Relaxed surfaces of Cu15Si4 (I-43d)

Miller indices refer to the conventional cell with roughly a = 9.7 Å. A slab's termination, or an adsorbate's site, needn't be the most stable one. Unless it was free, the lattice is the bulk crystal's, which may come from another functional.

A (111) slab with CH3 added as an adsorbate (CCu90H3Si24), relaxed in r2SCAN with the first 64 atoms held:
118
Lattice="13.5942 0 0 6.7971 11.7729 0 0 0 22.1255" pbc="T T F"
Si 0 0 5.871
Cu 2.512 0.268 5.922
Cu 12.106 2.042 5.922
Cu 5.773 9.463 5.922
Cu 14.52 2.187 6.108
Cu 8.228 9.878 6.108
Cu 18.035 11.481 6.108
Si 13.087 4.227 6.265
Si 16.984 9.221 6.265
Si 10.711 10.098 6.265
Cu 13.892 6.432 6.604
Cu 12.218 8.299 6.604
Cu 14.672 8.815 6.604
Cu 15.465 4.493 6.699
Cu 9.753 7.906 6.699
Cu 15.565 11.146 6.699
Cu 11.137 5.782 6.81
Cu 16.612 6.754 6.81
Cu 13.033 11.01 6.81
Cu 7.675 1.494 7.195
Cu 4.253 4.379 7.195
Cu 8.462 5.9 7.195
Si 6.797 3.924 7.259
Cu 5.324 2.116 7.446
Cu 9.1 3.553 7.446
Cu 5.967 6.104 7.446
Si 10.105 1.353 7.455
Si 2.916 2.345 7.455
Si 7.37 8.075 7.455
Cu 3.967 0.114 7.902
Cu 11.512 3.378 7.902
Cu 4.912 8.281 7.902
Cu 1.361 0.456 8.034
Cu 12.518 0.951 8.034
Cu 6.511 10.366 8.034
Cu 14.096 3.242 8.256
Cu 9.354 9.717 8.256
Cu 17.333 10.586 8.256
Cu 12.745 5.396 8.595
Si 13.594 7.849 8.636
Cu 16.143 8.339 8.595
Cu 11.895 9.811 8.595
Cu 15.123 5.995 8.796
Cu 11.224 7.452 8.796
Cu 14.436 10.099 8.796
Si 6.197 0.346 9.044
Si 10.196 5.194 9.044
Si 3.999 6.233 9.044
Cu 8.667 0.501 9.351
Cu 7.137 2.54 9.364
Cu 2.897 4.017 9.351
Cu 5.429 4.322 9.364
Cu 7.826 4.911 9.364
Cu 8.827 7.256 9.351
Cu 4.24 1.869 9.643
Cu 9.856 2.738 9.643
Cu 6.296 7.167 9.643
Si 0 0 10.024
Cu 11.045 0.491 9.982
Cu 1.699 1.962 9.982
Cu 7.647 9.32 9.982
Cu 12.753 2.251 10.183
Cu 18.863 9.919 10.183
Cu 9.167 11.376 10.183
Si 14.215 4.216 10.513
Si 10.147 9.141 10.508
Si 16.444 10.184 10.504
Cu 13.334 6.45 10.716
Cu 14.94 8.332 10.718
Cu 12.508 8.776 10.724
Cu 11.729 4.446 10.794
Cu 17.504 7.914 10.797
Cu 11.584 11.181 10.793
Cu 16.181 5.768 10.994
Cu 10.474 6.658 11.024
Cu 14.12 11.166 11.016
Cu 5.953 1.561 11.336
Cu 9.299 4.398 11.284
Cu 8.329 2 11.445
Cu 4.316 3.562 11.44
Cu 5.175 5.823 11.352
Cu 7.731 6.247 11.419
Si 6.783 3.925 11.458
Si 3.355 1.292 11.926
Si 10.812 2.28 11.919
Si 6.214 8.247 11.915
Cu 12.246 0.422 12.109
Cu 1.03 0.966 12.11
Cu 7.115 10.413 12.105
Cu 9.73 0.091 12.256
Cu 2.006 3.31 12.304
Cu 8.65 8.403 12.277
Cu 13.034 3.218 12.493
Cu 17.871 9.676 12.489
Cu 9.849 10.664 12.49
Cu 14.406 5.422 12.764
Si 13.594 7.849 12.765
Cu 11.065 8.373 12.775
Cu 15.296 9.794 12.767
Cu 12.026 6.065 12.898
Cu 15.931 7.421 12.878
Cu 12.837 10.085 12.903
Si 7.457 0.3 13.25
Si 3.28 5.21 13.216
Cu 5.029 0.442 13.289
Cu 10.636 4.136 13.315
Si 9.607 6.335 13.273
Cu 4.703 7.156 13.331
Cu 8.109 4.493 13.444
Cu 6.581 2.484 13.629
Cu 5.618 4.764 13.593
Cu 7.179 6.819 13.645
Cu 9.1 2.143 13.661
Cu 4.087 2.804 13.709
C 5.329 3.228 15.336
H 6.118 2.602 15.766
H 4.385 2.844 15.767
H 5.454 4.232 15.753

A (111) slab with CH3 added as an adsorbate (CCu90H3Si24), relaxed in r2SCAN with the first 64 atoms held:
118
Lattice="13.5942 0 0 6.7971 11.7729 0 0 0 22.1255" pbc="T T F"
Si 0 0 5.871
Cu 2.512 0.268 5.922
Cu 12.106 2.042 5.922
Cu 5.773 9.463 5.922
Cu 14.52 2.187 6.108
Cu 8.228 9.878 6.108
Cu 18.035 11.481 6.108
Si 13.087 4.227 6.265
Si 16.984 9.221 6.265
Si 10.711 10.098 6.265
Cu 13.892 6.432 6.604
Cu 12.218 8.299 6.604
Cu 14.672 8.815 6.604
Cu 15.465 4.493 6.699
Cu 9.753 7.906 6.699
Cu 15.565 11.146 6.699
Cu 11.137 5.782 6.81
Cu 16.612 6.754 6.81
Cu 13.033 11.01 6.81
Cu 7.675 1.494 7.195
Cu 4.253 4.379 7.195
Cu 8.462 5.9 7.195
Si 6.797 3.924 7.259
Cu 5.324 2.116 7.446
Cu 9.1 3.553 7.446
Cu 5.967 6.104 7.446
Si 10.105 1.353 7.455
Si 2.916 2.345 7.455
Si 7.37 8.075 7.455
Cu 3.967 0.114 7.902
Cu 11.512 3.378 7.902
Cu 4.912 8.281 7.902
Cu 1.361 0.456 8.034
Cu 12.518 0.951 8.034
Cu 6.511 10.366 8.034
Cu 14.096 3.242 8.256
Cu 9.354 9.717 8.256
Cu 17.333 10.586 8.256
Cu 12.745 5.396 8.595
Si 13.594 7.849 8.636
Cu 16.143 8.339 8.595
Cu 11.895 9.811 8.595
Cu 15.123 5.995 8.796
Cu 11.224 7.452 8.796
Cu 14.436 10.099 8.796
Si 6.197 0.346 9.044
Si 10.196 5.194 9.044
Si 3.999 6.233 9.044
Cu 8.667 0.501 9.351
Cu 7.137 2.54 9.364
Cu 2.897 4.017 9.351
Cu 5.429 4.322 9.364
Cu 7.826 4.911 9.364
Cu 8.827 7.256 9.351
Cu 4.24 1.869 9.643
Cu 9.856 2.738 9.643
Cu 6.296 7.167 9.643
Si 0 0 10.024
Cu 11.045 0.491 9.982
Cu 1.699 1.962 9.982
Cu 7.647 9.32 9.982
Cu 12.753 2.251 10.183
Cu 18.863 9.919 10.183
Cu 9.167 11.376 10.183
Si 14.214 4.208 10.513
Si 10.152 9.138 10.502
Si 16.427 10.187 10.486
Cu 13.322 6.426 10.728
Cu 14.949 8.26 10.693
Cu 12.514 8.756 10.709
Cu 11.723 4.438 10.796
Cu 17.482 7.93 10.818
Cu 11.603 11.19 10.776
Cu 16.205 5.729 11.028
Cu 10.473 6.648 11.023
Cu 14.15 11.27 11.136
Cu 5.921 1.622 11.277
Cu 9.288 4.393 11.309
Cu 5.165 5.854 11.314
Cu 8.338 1.991 11.418
Cu 4.311 3.594 11.422
Cu 7.724 6.241 11.431
Si 6.798 3.938 11.455
Si 3.369 1.257 11.919
Si 10.843 2.28 11.904
Si 6.217 8.227 11.914
Cu 12.246 0.411 12.119
Cu 1.04 0.947 12.113
Cu 7.1 10.396 12.114
Cu 9.709 0.093 12.26
Cu 2.006 3.281 12.296
Cu 8.66 8.396 12.27
Cu 13.05 3.2 12.49
Cu 17.926 9.715 12.485
Cu 9.884 10.648 12.475
Cu 15.349 9.712 12.671
Cu 14.409 5.383 12.773
Si 13.616 7.838 12.765
Cu 11.074 8.368 12.765
Cu 12.039 6.076 12.905
Cu 15.934 7.345 12.922
Cu 12.847 10.072 12.851
Cu 5.144 0.477 13.258
Cu 10.668 4.149 13.305
Si 3.33 5.14 13.282
Si 9.623 6.332 13.281
Cu 4.71 7.142 13.334
Cu 6.689 2.473 13.491
Cu 8.121 4.506 13.515
Cu 5.672 4.76 13.509
Si 7.541 0.21 13.629
Cu 9.145 2.194 13.613
Cu 4.153 2.776 13.636
Cu 7.194 6.828 13.665
C 14.768 11.382 15.405
H 14.521 10.327 15.531
H 15.829 11.516 15.617
H 7.39 0.192 16.12

A (111) slab with S added as an adsorbate (Cu90SSi24), relaxed in r2SCAN with the first 64 atoms held:
115
Lattice="13.5942 0 0 6.7971 11.7729 0 0 0 22.1255" pbc="T T F"
Si 0 0 5.871
Cu 2.512 0.268 5.922
Cu 12.106 2.042 5.922
Cu 5.773 9.463 5.922
Cu 14.52 2.187 6.108
Cu 8.228 9.878 6.108
Cu 18.035 11.481 6.108
Si 13.087 4.227 6.265
Si 16.984 9.221 6.265
Si 10.711 10.098 6.265
Cu 13.892 6.432 6.604
Cu 12.218 8.299 6.604
Cu 14.672 8.815 6.604
Cu 15.465 4.493 6.699
Cu 9.753 7.906 6.699
Cu 15.565 11.146 6.699
Cu 11.137 5.782 6.81
Cu 16.612 6.754 6.81
Cu 13.033 11.01 6.81
Cu 7.675 1.494 7.195
Cu 4.253 4.379 7.195
Cu 8.462 5.9 7.195
Si 6.797 3.924 7.259
Cu 5.324 2.116 7.446
Cu 9.1 3.553 7.446
Cu 5.967 6.104 7.446
Si 10.105 1.353 7.455
Si 2.916 2.345 7.455
Si 7.37 8.075 7.455
Cu 3.967 0.114 7.902
Cu 11.512 3.378 7.902
Cu 4.912 8.281 7.902
Cu 1.361 0.456 8.034
Cu 12.518 0.951 8.034
Cu 6.511 10.366 8.034
Cu 14.096 3.242 8.256
Cu 9.354 9.717 8.256
Cu 17.333 10.586 8.256
Cu 12.745 5.396 8.595
Si 13.594 7.849 8.636
Cu 16.143 8.339 8.595
Cu 11.895 9.811 8.595
Cu 15.123 5.995 8.796
Cu 11.224 7.452 8.796
Cu 14.436 10.099 8.796
Si 6.197 0.346 9.044
Si 10.196 5.194 9.044
Si 3.999 6.233 9.044
Cu 8.667 0.501 9.351
Cu 7.137 2.54 9.364
Cu 2.897 4.017 9.351
Cu 5.429 4.322 9.364
Cu 7.826 4.911 9.364
Cu 8.827 7.256 9.351
Cu 4.24 1.869 9.643
Cu 9.856 2.738 9.643
Cu 6.296 7.167 9.643
Si 0 0 10.024
Cu 11.045 0.491 9.982
Cu 1.699 1.962 9.982
Cu 7.647 9.32 9.982
Cu 12.753 2.251 10.183
Cu 18.863 9.919 10.183
Cu 9.167 11.376 10.183
Si 14.202 4.216 10.508
Si 10.147 9.153 10.484
Si 16.428 10.189 10.504
Cu 13.344 6.446 10.711
Cu 14.946 8.307 10.703
Cu 11.726 4.467 10.801
Cu 17.483 7.931 10.788
Cu 12.495 8.77 10.781
Cu 11.545 11.158 10.787
Cu 16.187 5.74 11.022
Cu 14.061 11.088 11.036
Cu 10.498 6.741 11.068
Cu 9.311 4.423 11.297
Cu 5.143 5.858 11.311
Cu 5.925 1.486 11.367
Cu 8.333 1.986 11.421
Cu 4.34 3.584 11.419
Cu 7.689 6.209 11.433
Si 6.795 3.908 11.457
Si 3.384 1.303 11.87
Si 10.818 2.287 11.912
Si 6.201 8.221 11.926
Cu 12.262 0.449 12.11
Cu 1.056 0.941 12.111
Cu 7.065 10.396 12.103
Cu 9.756 0.094 12.238
Cu 8.638 8.363 12.205
Cu 2.004 3.304 12.264
Cu 13.045 3.204 12.488
Cu 17.895 9.682 12.489
Cu 9.684 10.723 12.523
Si 13.663 7.823 12.743
Cu 15.331 9.774 12.749
Cu 14.416 5.407 12.781
Cu 12.036 6.091 12.897
Cu 15.976 7.38 12.892
Cu 11.026 8.408 12.936
Cu 12.924 10.044 13.129
Si 7.502 0.302 13.232
Cu 10.66 4.135 13.315
Si 3.326 5.145 13.276
Si 9.605 6.294 13.28
Cu 5.003 0.42 13.422
Cu 4.726 7.136 13.354
Cu 6.626 2.479 13.515
Cu 8.11 4.466 13.491
Cu 5.665 4.766 13.5
Cu 9.127 2.134 13.65
Cu 4.107 2.799 13.644
Cu 7.21 6.822 13.667
S 10.966 10.257 14.312

A (111) slab with S added as an adsorbate (Cu90SSi24), relaxed in r2SCAN with the first 64 atoms held:
115
Lattice="13.5942 0 0 6.7971 11.7729 0 0 0 22.1255" pbc="T T F"
Si 0 0 5.871
Cu 2.512 0.268 5.922
Cu 12.106 2.042 5.922
Cu 5.773 9.463 5.922
Cu 14.52 2.187 6.108
Cu 8.228 9.878 6.108
Cu 18.035 11.481 6.108
Si 13.087 4.227 6.265
Si 16.984 9.221 6.265
Si 10.711 10.098 6.265
Cu 13.892 6.432 6.604
Cu 12.218 8.299 6.604
Cu 14.672 8.815 6.604
Cu 15.465 4.493 6.699
Cu 9.753 7.906 6.699
Cu 15.565 11.146 6.699
Cu 11.137 5.782 6.81
Cu 16.612 6.754 6.81
Cu 13.033 11.01 6.81
Cu 7.675 1.494 7.195
Cu 4.253 4.379 7.195
Cu 8.462 5.9 7.195
Si 6.797 3.924 7.259
Cu 5.324 2.116 7.446
Cu 9.1 3.553 7.446
Cu 5.967 6.104 7.446
Si 10.105 1.353 7.455
Si 2.916 2.345 7.455
Si 7.37 8.075 7.455
Cu 3.967 0.114 7.902
Cu 11.512 3.378 7.902
Cu 4.912 8.281 7.902
Cu 1.361 0.456 8.034
Cu 12.518 0.951 8.034
Cu 6.511 10.366 8.034
Cu 14.096 3.242 8.256
Cu 9.354 9.717 8.256
Cu 17.333 10.586 8.256
Cu 12.745 5.396 8.595
Si 13.594 7.849 8.636
Cu 16.143 8.339 8.595
Cu 11.895 9.811 8.595
Cu 15.123 5.995 8.796
Cu 11.224 7.452 8.796
Cu 14.436 10.099 8.796
Si 6.197 0.346 9.044
Si 10.196 5.194 9.044
Si 3.999 6.233 9.044
Cu 8.667 0.501 9.351
Cu 7.137 2.54 9.364
Cu 2.897 4.017 9.351
Cu 5.429 4.322 9.364
Cu 7.826 4.911 9.364
Cu 8.827 7.256 9.351
Cu 4.24 1.869 9.643
Cu 9.856 2.738 9.643
Cu 6.296 7.167 9.643
Si 0 0 10.024
Cu 11.045 0.491 9.982
Cu 1.699 1.962 9.982
Cu 7.647 9.32 9.982
Cu 12.753 2.251 10.183
Cu 18.863 9.919 10.183
Cu 9.167 11.376 10.183
Si 14.196 4.222 10.5
Si 10.152 9.141 10.5
Si 16.434 10.183 10.5
Cu 13.326 6.448 10.719
Cu 14.941 8.317 10.719
Cu 12.515 8.781 10.719
Cu 11.711 4.434 10.776
Cu 17.493 7.925 10.776
Cu 11.579 11.187 10.776
Cu 16.193 5.75 11.021
Cu 10.478 6.648 11.021
Cu 14.113 11.148 11.021
Cu 5.962 1.536 11.306
Cu 9.283 4.395 11.306
Cu 5.147 5.842 11.306
Cu 8.331 1.988 11.429
Cu 4.353 3.565 11.429
Cu 7.708 6.221 11.429
Si 6.797 3.924 11.454
Si 3.415 1.281 11.879
Si 10.777 2.317 11.879
Si 6.199 8.175 11.879
Cu 9.703 0.077 12.234
Cu 12.198 0.498 12.195
Cu 1.129 0.96 12.195
Cu 2.012 3.331 12.234
Cu 8.676 8.365 12.234
Cu 7.064 10.315 12.195
Cu 13.015 3.29 12.501
Cu 17.832 9.626 12.501
Cu 9.936 10.63 12.501
Cu 14.429 5.433 12.777
Si 13.594 7.849 12.761
Cu 11.085 8.334 12.777
Cu 15.269 9.78 12.777
Cu 12.042 6.029 12.898
Cu 15.946 7.414 12.898
Cu 12.795 10.103 12.898
Si 7.46 0.286 13.274
Cu 5.056 0.508 13.339
Cu 10.626 4.125 13.339
Si 3.315 5.17 13.274
Si 9.617 6.317 13.274
Cu 4.709 7.14 13.339
Cu 6.63 2.508 13.51
Cu 8.108 4.487 13.51
Cu 5.654 4.778 13.51
Cu 9.11 2.123 13.66
Cu 4.08 2.822 13.66
Cu 7.201 6.828 13.66
S 0 0 13.833
